Relaxed structures from a DFT study of interstitial H in amorphous Ga-Zn oxide (Ga:Zn = 2:1)

They can include metastable forms and reference structures, such as a clean host or a free molecule. Learned potentials proposed many of the starting structures, and made any amorphous part.

A periodic cell (Ga48HO96Zn24, charge -1), relaxed in HSE06:
169
Lattice="12.6909 0 0 0 12.6909 0 0 0 12.6909" pbc="T T T"
O 11.541 0.417 0.12
Ga 10.444 1.982 0.055
Ga 10.358 11.524 0.14
O 3.87 2.348 0.178
O 3.33 6.174 0.318
O 5.415 9.265 0.347
O 8.222 9.858 0.34
Ga 7.677 0.663 0.502
Ga 5.527 3.021 0.475
Ga 7.487 5.505 0.621
O 7.328 7.314 0.616
Zn 1.125 10.44 0.577
Ga 8.953 8.197 0.67
Ga 2.208 2.665 0.799
O 1.173 4.177 0.83
O 3.633 11.981 0.957
O 8.912 1.865 1.062
O 2.658 9.132 1.07
Ga 4.154 10.253 1.212
O 12.367 8.902 1.364
O 11.308 2.736 1.526
O 11.567 5.803 1.528
O 10.068 10.824 1.842
O 1.559 1.307 1.882
Ga 12.336 4.161 1.867
Ga 0.241 7.182 1.888
Zn 5.946 8.117 1.946
O 7.154 12.231 1.88
Ga 3.264 5.708 2.065
Ga 8.152 10.636 2.14
O 6.081 3.113 2.285
O 8.057 5.365 2.35
O 9.674 8.1 2.346
O 0.599 11.471 2.255
Ga 2.919 0.144 2.446
Ga 12.615 0.499 2.504
O 3.312 3.927 2.515
O 1.835 6.71 2.693
Ga 11.123 9.208 2.697
Zn 9.776 2.057 2.789
O 4.623 6.877 2.816
O 7.136 9.276 2.943
O 10.818 0.464 3.011
O 4.384 1.104 2.992
Zn 3.023 8.377 2.996
O 4.398 9.855 2.998
Zn 5.998 0.063 3.296
Ga 7.318 4.023 3.304
Ga 4.535 2.899 3.378
O 12.683 4.147 3.624
Zn 9.014 6.671 3.569
O 12.034 7.58 3.65
O 8.543 2.839 4.009
Ga 0.986 10.799 4.017
O 8.605 11.025 4.019
O 2.57 11.896 3.972
O 11.579 10.352 4.118
Ga 10.293 11.751 4.077
O 1.656 9.087 4.199
O 0.408 1.025 4.259
O 10.023 5.303 4.48
Zn 11.82 5.732 4.511
Zn 5.211 6.214 4.517
Ga 12.651 2.707 4.712
O 6.662 4.941 4.748
Ga 7.789 9.468 4.667
Zn 4.103 10.876 4.655
O 5.157 2.878 5.063
O 8.462 7.826 5.072
Ga 0.565 7.918 5.062
O 5.597 12.264 5.103
Ga 9.483 3.808 5.308
O 10.94 2.653 5.48
O 3.569 5.411 5.524
O 0.675 6.166 5.611
Zn 1.64 0.349 5.682
O 10.393 12.32 5.836
O 1.186 3.182 5.947
O 0.852 11.196 5.866
Ga 1.909 4.88 5.986
Zn 4.867 1.284 6.069
O 6.67 9.85 6.111
Ga 6.493 3.738 6.237
O 5.376 7.228 6.18
O 3.739 9.839 6.225
Zn 11.741 10.358 6.287
O 3.187 0.77 6.634
Ga 10.927 1.186 6.612
O 12.602 8.628 6.635
O 9.662 9.734 6.617
O 8.402 4.076 6.739
Ga 6.385 11.61 6.665
Ga 9.165 7.981 6.775
Ga 5.188 8.921 6.768
O 6.52 2.043 7.077
Ga 4.371 5.969 7.096
O 10.486 6.732 7.127
O 7.985 12.335 7.109
O 12.683 1.109 7.224
Zn 2.072 10.255 7.175
Ga 9.513 11.35 7.5
O 5.593 4.685 7.596
O 2.028 4.513 7.808
Ga 0.934 2.869 7.853
Zn 9.058 5.455 7.897
Ga 7.905 1.33 8.006
O 9.757 1.509 8.009
Ga 11.892 7.629 8.021
O 11.401 11.343 7.998
O 5.243 11.687 8.055
O 8.073 7.256 8.152
O 3.363 6.782 8.368
Zn 3.154 0.532 8.526
Ga 0.107 12.447 8.534
O 12.023 3.453 8.586
O 5.331 8.695 8.629
O 1.798 11.764 8.642
O 1.961 9.105 8.742
O 1.985 1.992 9.037
Ga 1.935 5.847 9.036
O 0.221 6.469 9.014
Ga 6.651 7.568 9.288
O 9.173 11.047 9.332
Ga 5.952 4.361 9.396
O 10.953 8.448 9.386
Ga 3.571 8.502 9.397
Zn 10.991 2.078 9.462
Zn 11.712 5.036 9.568
O 7.364 0.788 9.68
O 7.59 3.614 9.661
O 9.758 5.485 9.743
Zn 11.016 10.365 9.784
Ga 4.97 11.351 9.81
H 0.05 10.702 9.913
O 12.099 0.589 10.03
O 5.896 6.08 10.065
Zn 9.429 7.574 10.136
O 4.764 3.255 10.213
Ga 1.676 10.424 10.166
O 4.249 0.333 10.307
Zn 2.816 3.01 10.395
O 3.647 10.237 10.355
Ga 8.065 11.957 10.393
Zn 5.787 1.617 10.467
O 2.094 4.878 10.626
Ga 8.947 4.092 10.717
O 7.609 8.339 10.658
O 3.538 7.534 10.938
O 6.501 11.025 10.863
O 10.082 2.661 11.094
O 11.92 4.929 11.536
Ga 0.349 0.537 11.579
Zn 4.668 6.028 11.623
O 1.205 9.207 11.58
O 11.055 10.323 11.74
O 1.585 1.895 11.845
O 1.519 11.831 11.777
Ga 6.807 9.486 11.876
Zn 3.206 0.315 11.966
Ga 0.999 5.256 12.016
Zn 12.041 8.659 11.986
O 10.225 7.522 12.148
O 8.83 12.384 12.069
Ga 2.425 7.897 12.343
O 6.422 1.634 12.354
O 9.018 4.933 12.395
O 5.987 4.727 12.645
Ga 10.69 5.779 12.569
O 0.777 6.95 12.678

A periodic cell (Ga48HO96Zn24, charge +1), relaxed in r2SCAN:
169
Lattice="12.6909 0 0 0 12.6909 0 0 0 12.6909" pbc="T T T"
Ga 10.423 1.966 0.12
O 3.786 2.396 0.11
Ga 10.29 11.462 0.141
O 11.482 0.359 0.249
O 3.26 6.071 0.254
O 5.413 9.288 0.333
O 8.259 9.887 0.316
Ga 7.639 0.679 0.517
Ga 5.484 3.018 0.452
Ga 7.478 5.519 0.596
O 7.313 7.334 0.581
Zn 1.006 10.363 0.621
Ga 8.945 8.198 0.673
O 1.125 4.132 0.798
O 3.565 12.009 0.92
O 2.617 9.133 0.98
O 8.865 1.895 1.098
Ga 2.37 2.848 1.129
Ga 4.111 10.28 1.134
O 12.348 8.924 1.329
O 11.55 5.8 1.53
O 11.337 2.644 1.617
O 1.542 1.345 1.82
O 10.064 10.792 1.849
Ga 12.3 4.147 1.867
Ga 0.225 7.189 1.86
Zn 5.93 8.132 1.909
O 7.12 12.236 1.893
Ga 3.261 5.754 2.038
Ga 8.139 10.652 2.151
O 6.025 3.113 2.276
O 8.04 5.379 2.332
O 9.666 8.091 2.348
O 0.617 11.542 2.267
Ga 2.815 0.102 2.437
Ga 12.542 0.573 2.452
O 3.28 3.918 2.509
O 1.838 6.748 2.679
Ga 11.116 9.206 2.699
Zn 9.708 2.006 2.85
O 4.627 6.875 2.76
O 4.306 1.102 2.936
O 7.099 9.292 2.924
O 4.325 9.89 2.944
Zn 2.972 8.429 2.954
O 10.768 0.447 3.081
Zn 5.908 0.04 3.283
Ga 7.297 4.025 3.263
Ga 4.529 2.862 3.414
O 0.042 4.177 3.617
Zn 9.011 6.667 3.551
O 12.041 7.583 3.644
O 8.488 2.841 4.029
Ga 0.929 10.841 4.045
O 8.595 11.02 4.041
O 2.533 11.934 4.036
O 11.583 10.351 4.137
Ga 10.281 11.736 4.141
O 0.407 1.053 4.238
O 1.638 9.131 4.201
O 10.033 5.311 4.456
Zn 11.832 5.734 4.527
Zn 5.221 6.24 4.465
Zn 4.06 10.858 4.638
Ga 12.637 2.731 4.7
O 6.611 4.915 4.714
Ga 7.748 9.46 4.652
O 5.046 2.864 5.122
O 8.436 7.819 5.056
Ga 0.584 7.912 5.053
O 5.499 12.301 5.112
Ga 9.456 3.833 5.293
O 10.915 2.663 5.46
O 3.568 5.427 5.5
O 0.686 6.164 5.643
Zn 1.646 0.36 5.67
O 0.82 11.223 5.931
O 10.441 12.282 5.929
O 1.121 3.212 6.002
Ga 1.931 4.873 6.018
O 5.406 7.266 6.115
O 6.658 9.889 6.103
Zn 4.776 1.279 6.174
Ga 6.46 3.733 6.208
O 3.696 9.838 6.22
Zn 11.717 10.331 6.314
Ga 10.886 1.234 6.619
O 9.686 9.723 6.639
Ga 6.353 11.654 6.649
O 8.383 4.088 6.731
O 12.683 8.651 6.664
Ga 5.176 8.948 6.737
O 3.064 0.86 6.791
Ga 9.145 7.971 6.75
Ga 4.407 6.018 7.045
O 6.463 2.067 7.098
O 10.498 6.762 7.127
Zn 1.967 10.114 7.116
O 7.963 12.387 7.061
O 12.643 1.117 7.269
Ga 9.468 11.362 7.472
O 5.62 4.74 7.566
Ga 0.862 2.854 7.872
O 2.124 4.471 7.879
Zn 9.074 5.431 7.909
Ga 7.878 1.374 7.999
O 9.738 1.505 8.036
Ga 11.88 7.667 8.025
O 11.415 11.193 8.126
O 5.213 11.735 8.053
O 8.105 7.256 8.168
O 3.363 6.854 8.288
Ga 12.684 12.453 8.539
O 11.97 3.44 8.613
O 5.357 8.727 8.6
Zn 3.025 0.515 8.653
O 1.999 9.163 8.777
O 1.627 11.763 8.907
Ga 1.93 5.955 8.983
O 0.208 6.473 8.958
O 1.885 2.066 9.205
Ga 6.11 4.437 9.333
Ga 6.678 7.618 9.283
O 9.051 11.057 9.288
Ga 3.627 8.51 9.375
Zn 10.947 2.065 9.512
O 11.037 8.44 9.514
O 7.719 3.643 9.57
Zn 11.737 5.045 9.579
O 7.325 0.834 9.675
O 9.796 5.518 9.748
Zn 3.076 3.42 9.757
Zn 10.786 10.349 9.802
Ga 4.99 11.409 9.817
O 11.931 0.473 10.075
O 4.897 3.328 10.12
O 5.941 6.119 10.065
Zn 9.422 7.54 10.122
O 4.171 0.359 10.326
Ga 1.863 10.441 10.269
O 3.744 10.224 10.414
Ga 8.029 12.019 10.402
Zn 5.738 1.618 10.451
O 2.128 4.964 10.557
O 7.645 8.405 10.636
Ga 9.001 4.108 10.73
H 1.463 1.966 10.809
O 3.561 7.527 10.915
O 6.486 11.09 10.904
O 10.096 2.656 11.154
O 1.138 9.143 11.418
O 11.961 4.94 11.528
Ga 0.158 0.276 11.634
Zn 4.672 6.008 11.601
O 11.222 10.467 11.662
O 1.382 1.689 11.764
Zn 11.993 8.613 11.793
O 1.438 11.678 11.802
Ga 6.812 9.517 11.869
Zn 3.132 0.456 12.014
Ga 1.069 5.244 12.009
O 10.234 7.556 12.135
O 8.822 12.416 12.071
O 6.368 1.62 12.34
Ga 2.383 7.889 12.27
O 9.036 4.963 12.393
Ga 10.722 5.803 12.548
O 5.975 4.723 12.62
O 0.761 6.949 12.66

A periodic cell (Ga48HO96Zn24, charge +1), relaxed in HSE06:
169
Lattice="12.6909 0 0 0 12.6909 0 0 0 12.6909" pbc="T T T"
Ga 10.421 1.967 0.104
O 3.791 2.397 0.137
Ga 10.285 11.473 0.125
O 11.463 0.361 0.209
O 3.268 6.072 0.26
O 5.419 9.298 0.334
O 8.254 9.881 0.319
Ga 7.637 0.673 0.507
Ga 5.489 3.02 0.461
Ga 7.485 5.518 0.605
O 7.319 7.328 0.595
Zn 1.025 10.367 0.629
Ga 8.943 8.2 0.678
O 1.126 4.113 0.788
O 3.555 12.002 0.925
O 2.623 9.133 0.978
O 8.87 1.874 1.083
Ga 4.113 10.277 1.137
Ga 2.381 2.853 1.155
O 12.352 8.926 1.327
O 11.567 5.797 1.527
O 11.317 2.664 1.589
O 1.552 1.347 1.842
O 10.064 10.799 1.831
Ga 12.304 4.139 1.855
Ga 0.232 7.192 1.858
Zn 5.935 8.143 1.913
O 7.13 12.241 1.893
Ga 3.268 5.763 2.04
Ga 8.146 10.657 2.145
O 6.026 3.121 2.282
O 8.04 5.375 2.337
O 9.672 8.1 2.347
O 0.627 11.537 2.286
Ga 2.834 0.105 2.444
Ga 12.578 0.559 2.503
O 3.287 3.927 2.519
O 1.842 6.749 2.673
Ga 11.119 9.214 2.689
Zn 9.724 2.008 2.825
O 4.628 6.877 2.771
O 4.318 1.106 2.94
O 7.106 9.306 2.922
O 4.327 9.892 2.94
Zn 2.977 8.428 2.958
O 10.798 0.452 3.086
Zn 5.928 0.057 3.289
Ga 7.302 4.023 3.268
Ga 4.534 2.867 3.417
O 0.033 4.154 3.605
Zn 9.019 6.669 3.557
O 12.05 7.587 3.632
O 8.507 2.847 4.012
O 8.611 11.02 4.031
O 2.541 11.932 4.035
O 11.587 10.353 4.126
Ga 0.946 10.83 4.053
Ga 10.292 11.738 4.136
O 1.641 9.122 4.211
O 0.427 1.066 4.262
O 10.04 5.311 4.464
Zn 11.842 5.729 4.49
Zn 5.208 6.231 4.482
Ga 7.757 9.467 4.644
Zn 4.072 10.858 4.638
Ga 12.637 2.736 4.719
O 6.602 4.902 4.712
O 5.043 2.863 5.123
O 8.431 7.828 5.054
Ga 0.574 7.908 5.051
O 5.512 12.298 5.112
Ga 9.459 3.832 5.289
O 10.914 2.66 5.465
O 3.561 5.42 5.527
O 0.688 6.162 5.624
Zn 1.659 0.349 5.68
O 0.828 11.213 5.93
O 10.441 12.283 5.921
O 1.111 3.224 6.019
Ga 1.923 4.88 6.034
O 5.389 7.263 6.125
O 6.657 9.885 6.088
Zn 4.78 1.278 6.174
Ga 6.459 3.735 6.213
O 3.713 9.835 6.218
Zn 11.717 10.33 6.313
Ga 10.882 1.23 6.618
O 9.677 9.723 6.636
Ga 6.358 11.642 6.644
O 8.381 4.092 6.718
Ga 9.128 7.976 6.749
O 12.662 8.639 6.653
Ga 5.186 8.944 6.742
O 3.075 0.848 6.802
O 7.965 12.379 7.048
O 6.473 2.066 7.087
Ga 4.403 6.016 7.061
O 10.473 6.766 7.123
Zn 1.991 10.112 7.115
O 12.631 1.117 7.277
Ga 9.468 11.36 7.462
O 5.619 4.739 7.571
Ga 0.846 2.858 7.882
O 2.105 4.481 7.891
Zn 9.062 5.441 7.903
Ga 7.873 1.356 7.988
O 9.729 1.501 8.025
Ga 11.855 7.662 8.012
O 11.407 11.197 8.117
O 5.236 11.713 8.054
O 8.086 7.26 8.159
O 3.358 6.847 8.303
Ga 12.675 12.449 8.536
O 11.961 3.439 8.623
O 5.353 8.714 8.6
Zn 3.002 0.521 8.667
O 2.01 9.165 8.777
O 0.19 6.473 8.937
O 1.612 11.761 8.918
Ga 1.909 5.97 8.983
O 1.881 2.08 9.204
Ga 6.102 4.438 9.338
Ga 6.675 7.616 9.287
O 9.045 11.07 9.275
Ga 3.629 8.507 9.383
Zn 10.933 2.057 9.507
O 11.009 8.44 9.486
O 7.706 3.657 9.594
Zn 11.729 5.048 9.584
O 7.318 0.832 9.664
Zn 3.06 3.453 9.744
O 9.787 5.519 9.748
Zn 10.768 10.338 9.788
Ga 4.99 11.406 9.812
O 11.934 0.473 10.066
O 4.883 3.327 10.104
O 5.934 6.119 10.061
Zn 9.421 7.533 10.132
O 4.176 0.352 10.326
Ga 1.863 10.431 10.27
O 3.741 10.227 10.403
Ga 8.019 12.018 10.389
Zn 5.735 1.624 10.454
O 2.114 4.989 10.557
O 7.636 8.396 10.645
Ga 8.998 4.118 10.735
H 1.478 1.94 10.801
O 3.573 7.543 10.93
O 6.486 11.079 10.889
O 10.094 2.67 11.149
O 1.14 9.131 11.413
O 11.961 4.956 11.532
Ga 0.155 0.267 11.624
Zn 4.68 6.019 11.61
O 11.2 10.466 11.65
O 1.399 1.657 11.749
Zn 11.991 8.638 11.831
O 1.419 11.66 11.801
Ga 6.814 9.521 11.87
Zn 3.137 0.456 12.018
Ga 1.065 5.245 12.016
O 10.235 7.556 12.149
O 8.803 12.402 12.059
O 6.365 1.623 12.346
Ga 2.383 7.889 12.271
O 9.038 4.973 12.395
O 5.986 4.72 12.631
Ga 10.723 5.807 12.556
O 0.773 6.946 12.671

A periodic cell (Ga48HO96Zn24, charge +1), relaxed in r2SCAN:
169
Lattice="12.6909 0 0 0 12.6909 0 0 0 12.6909" pbc="T T T"
Ga 10.461 2.009 0.132
O 3.879 2.372 0.081
Ga 10.395 11.536 0.12
O 11.572 0.441 0.2
O 3.377 6.319 0.222
O 5.377 9.223 0.26
O 8.241 9.877 0.312
Ga 7.703 0.685 0.515
Ga 5.546 3.013 0.466
Ga 7.463 5.526 0.642
O 7.306 7.333 0.609
Zn 0.988 10.407 0.572
Ga 8.936 8.2 0.673
O 1.167 4.203 0.825
Ga 2.276 2.732 0.865
O 2.592 9.144 0.926
O 3.653 11.997 0.926
O 8.926 1.881 1.133
Ga 4.108 10.238 1.096
O 12.349 8.919 1.313
O 11.565 5.792 1.541
O 11.382 2.679 1.638
Ga 0.221 7.195 1.839
O 10.092 10.826 1.813
O 1.571 1.328 1.851
Ga 12.363 4.166 1.927
Zn 5.906 8.146 1.917
O 7.161 12.24 1.877
Ga 3.289 5.74 1.966
Ga 8.167 10.652 2.126
O 0.573 11.528 2.25
O 6.083 3.083 2.283
O 9.667 8.099 2.347
Ga 2.886 0.117 2.42
O 3.332 3.916 2.358
O 8.066 5.364 2.359
Ga 12.594 0.586 2.486
O 1.844 6.724 2.599
Ga 11.117 9.213 2.67
O 4.64 6.848 2.751
Zn 9.766 2.017 2.875
Zn 2.973 8.38 2.909
O 7.113 9.296 2.908
O 4.351 9.808 2.893
O 4.344 1.112 2.955
O 10.829 0.459 3.121
Zn 5.955 0.063 3.252
Ga 7.329 4 3.29
Ga 4.515 2.905 3.358
Zn 9.025 6.662 3.558
O 12.05 7.573 3.636
O 0.083 4.195 3.682
Ga 0.933 10.8 3.987
O 8.628 10.996 4.023
O 2.558 11.871 3.962
O 8.526 2.821 4.055
O 11.591 10.321 4.126
Ga 10.308 11.714 4.122
O 1.657 9.103 4.177
O 0.473 1.11 4.271
O 10.034 5.303 4.488
Zn 5.231 6.215 4.454
Zn 11.822 5.75 4.55
Ga 7.766 9.44 4.631
Zn 4.104 10.809 4.572
O 6.647 4.904 4.731
Ga 12.678 2.763 4.784
Ga 0.575 7.925 5.048
O 5.019 2.896 5.083
O 8.491 7.822 5.064
O 5.537 12.249 5.059
Ga 9.462 3.825 5.33
O 3.553 5.452 5.409
O 10.934 2.656 5.5
Zn 1.709 0.296 5.589
O 0.664 6.194 5.674
O 0.823 11.203 5.871
O 10.446 12.234 5.931
Ga 1.937 4.952 6.018
Zn 4.806 1.26 6.052
O 5.455 7.19 6.128
O 6.672 9.842 6.086
O 1.065 3.333 6.166
Ga 6.441 3.738 6.219
O 3.74 9.798 6.162
Zn 11.733 10.332 6.337
Ga 10.847 1.192 6.607
Ga 6.33 11.598 6.625
O 3.147 0.698 6.678
O 0.012 8.652 6.673
Ga 5.194 8.872 6.706
O 9.734 9.695 6.685
O 8.381 4.062 6.764
Ga 9.188 7.945 6.767
O 6.458 2.039 7.041
Ga 4.335 5.983 7.034
Zn 1.992 10.078 6.992
O 7.948 12.334 7.038
O 10.539 6.745 7.182
O 12.602 1.06 7.27
Ga 9.457 11.333 7.48
O 5.573 4.717 7.575
Ga 0.685 2.685 7.903
O 2.579 4.745 7.858
Zn 9.046 5.411 7.934
Ga 7.84 1.313 7.958
O 9.706 1.458 8.027
O 5.218 11.719 8.043
O 3.285 7.089 8.058
Ga 11.976 7.615 8.052
H 2.699 3.798 8.153
O 8.111 7.242 8.179
O 11.441 11.189 8.168
Zn 3.117 0.596 8.569
O 5.369 8.767 8.594
Ga 12.686 12.442 8.604
O 11.908 3.422 8.658
O 1.946 9.356 8.74
O 2.197 2.353 8.826
O 0.349 6.397 8.934
O 1.676 11.962 9.022
Ga 2.158 6.125 9.244
Ga 6.652 7.605 9.263
Ga 3.568 8.601 9.251
O 9.062 11.04 9.295
Ga 5.935 4.399 9.37
Zn 10.829 2.057 9.538
O 7.593 3.702 9.64
Zn 11.757 5.075 9.572
O 11.105 8.373 9.56
O 7.333 0.822 9.659
O 9.787 5.487 9.754
Zn 10.787 10.288 9.799
Ga 5.014 11.387 9.803
O 5.772 6.147 10.02
O 12.037 0.631 10.095
Zn 9.429 7.508 10.117
O 4.763 3.288 10.213
O 4.215 0.35 10.297
Ga 1.877 10.55 10.277
O 3.761 10.185 10.427
Ga 8.048 12.017 10.412
Zn 5.773 1.654 10.457
Zn 2.83 2.996 10.551
O 2.053 4.825 10.624
O 3.1 7.354 10.58
O 7.629 8.346 10.638
Ga 8.931 4.119 10.749
O 6.506 11.075 10.896
O 10.01 2.653 11.172
O 1.122 9.26 11.431
O 11.862 4.89 11.538
Ga 0.345 0.557 11.625
Zn 4.68 5.993 11.6
O 11.215 10.447 11.651
O 1.61 1.902 11.829
Zn 11.985 8.599 11.762
O 1.492 11.815 11.818
Ga 6.817 9.494 11.856
Zn 3.224 0.378 11.999
Ga 0.934 5.224 11.985
O 10.215 7.537 12.144
O 8.873 12.422 12.06
Ga 2.327 7.903 12.206
O 6.452 1.64 12.331
O 8.998 4.957 12.419
O 5.974 4.734 12.643
Ga 10.672 5.787 12.59
O 0.715 6.957 12.591

A periodic cell (Ga48HO96Zn24, charge +1), relaxed in HSE06:
169
Lattice="12.6909 0 0 0 12.6909 0 0 0 12.6909" pbc="T T T"
Ga 10.452 2.011 0.114
O 3.881 2.382 0.097
Ga 10.388 11.547 0.104
O 11.55 0.447 0.157
O 3.383 6.322 0.224
O 5.384 9.234 0.262
O 8.237 9.871 0.316
Ga 7.697 0.674 0.508
Ga 5.548 3.013 0.474
O 7.312 7.329 0.623
Zn 1.001 10.404 0.567
Ga 7.471 5.526 0.652
Ga 8.934 8.201 0.679
O 1.163 4.183 0.818
Ga 2.276 2.722 0.869
O 2.598 9.142 0.917
O 3.641 11.988 0.928
O 8.928 1.855 1.12
Ga 4.109 10.234 1.095
O 12.352 8.923 1.309
O 11.579 5.794 1.535
O 11.348 2.71 1.604
Ga 0.225 7.201 1.833
O 10.092 10.836 1.797
O 1.577 1.323 1.868
Ga 12.36 4.161 1.913
Zn 5.909 8.155 1.92
O 7.168 12.241 1.879
Ga 3.293 5.744 1.965
Ga 8.173 10.656 2.123
O 6.082 3.091 2.288
O 9.673 8.11 2.347
O 0.589 11.518 2.269
Ga 2.903 0.115 2.425
O 3.335 3.925 2.364
O 8.065 5.362 2.366
Ga 12.633 0.563 2.546
O 1.844 6.723 2.586
Ga 11.12 9.226 2.658
Zn 9.783 2.021 2.848
O 4.637 6.85 2.758
Zn 2.974 8.375 2.91
O 7.12 9.307 2.908
O 4.35 9.806 2.886
O 4.354 1.114 2.951
O 10.86 0.465 3.13
Zn 5.972 0.079 3.26
Ga 7.332 3.998 3.294
Ga 4.515 2.907 3.356
Zn 9.033 6.665 3.565
O 12.058 7.578 3.626
O 0.066 4.171 3.668
O 8.546 2.83 4.038
Ga 0.951 10.785 3.996
O 8.646 10.994 4.014
O 2.569 11.869 3.963
O 11.595 10.324 4.116
Ga 10.319 11.717 4.12
O 1.662 9.091 4.189
O 0.498 1.122 4.297
O 10.04 5.31 4.504
Zn 11.834 5.746 4.51
Zn 5.216 6.203 4.465
Ga 7.776 9.446 4.625
Zn 4.118 10.803 4.57
O 6.638 4.893 4.729
Ga 12.676 2.767 4.799
Ga 0.563 7.923 5.048
O 5.023 2.892 5.076
O 8.493 7.833 5.067
O 5.547 12.246 5.061
Ga 9.465 3.826 5.324
O 3.547 5.442 5.433
O 10.934 2.653 5.503
Zn 1.731 0.282 5.599
O 0.665 6.192 5.656
O 0.834 11.193 5.869
O 10.447 12.238 5.925
Ga 1.929 4.961 6.04
Zn 4.814 1.262 6.053
O 5.444 7.186 6.132
O 6.674 9.839 6.072
O 1.053 3.346 6.175
Ga 6.442 3.74 6.222
O 3.757 9.79 6.159
Zn 11.736 10.333 6.341
Ga 10.843 1.191 6.607
Ga 6.337 11.588 6.621
O 3.156 0.709 6.693
O 12.689 8.643 6.67
Ga 5.206 8.867 6.71
O 9.733 9.7 6.689
O 8.383 4.072 6.752
Ga 9.18 7.955 6.77
O 6.471 2.041 7.031
Ga 4.336 5.982 7.043
Zn 2.014 10.07 6.986
O 7.95 12.329 7.029
O 10.524 6.757 7.192
O 12.592 1.065 7.275
Ga 9.459 11.336 7.473
O 5.567 4.71 7.579
Ga 0.669 2.69 7.904
O 2.556 4.745 7.871
Zn 9.045 5.425 7.927
Ga 7.837 1.301 7.951
O 9.698 1.455 8.018
O 5.24 11.694 8.043
O 3.286 7.073 8.072
Ga 11.963 7.616 8.053
H 2.669 3.801 8.164
O 8.099 7.251 8.175
O 11.436 11.202 8.164
Zn 3.091 0.605 8.582
O 5.365 8.749 8.592
Ga 12.682 12.447 8.603
O 11.899 3.426 8.658
O 1.96 9.355 8.735
O 2.174 2.36 8.833
O 0.341 6.403 8.931
O 1.663 11.951 9.021
Ga 2.146 6.129 9.252
Ga 6.651 7.601 9.269
Ga 3.568 8.59 9.253
O 9.058 11.055 9.284
Ga 5.928 4.399 9.373
Zn 10.821 2.056 9.532
O 7.324 0.82 9.649
Zn 11.753 5.076 9.576
O 11.095 8.377 9.556
O 7.582 3.715 9.66
O 9.78 5.491 9.755
Zn 10.772 10.288 9.788
Ga 5.011 11.382 9.797
O 5.768 6.145 10.019
O 12.052 0.649 10.085
Zn 9.428 7.503 10.124
O 4.759 3.289 10.212
O 4.214 0.34 10.296
Ga 1.88 10.54 10.271
O 3.761 10.181 10.417
Ga 8.036 12.017 10.4
Zn 5.767 1.652 10.467
Zn 2.821 3.008 10.549
O 2.042 4.833 10.632
O 3.09 7.354 10.58
O 7.62 8.339 10.645
Ga 8.928 4.131 10.751
O 6.505 11.064 10.882
O 10.005 2.667 11.163
O 1.123 9.257 11.426
O 11.862 4.905 11.541
Ga 0.341 0.551 11.621
Zn 4.692 5.982 11.613
O 11.201 10.454 11.641
O 1.626 1.876 11.839
Zn 11.979 8.617 11.767
O 1.48 11.807 11.81
Ga 6.82 9.498 11.857
Zn 3.213 0.37 11.997
Ga 0.931 5.226 11.995
O 8.852 12.409 12.049
O 10.213 7.537 12.155
Ga 2.325 7.899 12.204
O 6.446 1.638 12.342
O 9 4.967 12.42
Ga 10.672 5.791 12.595
O 0.722 6.956 12.596
O 5.985 4.73 12.656
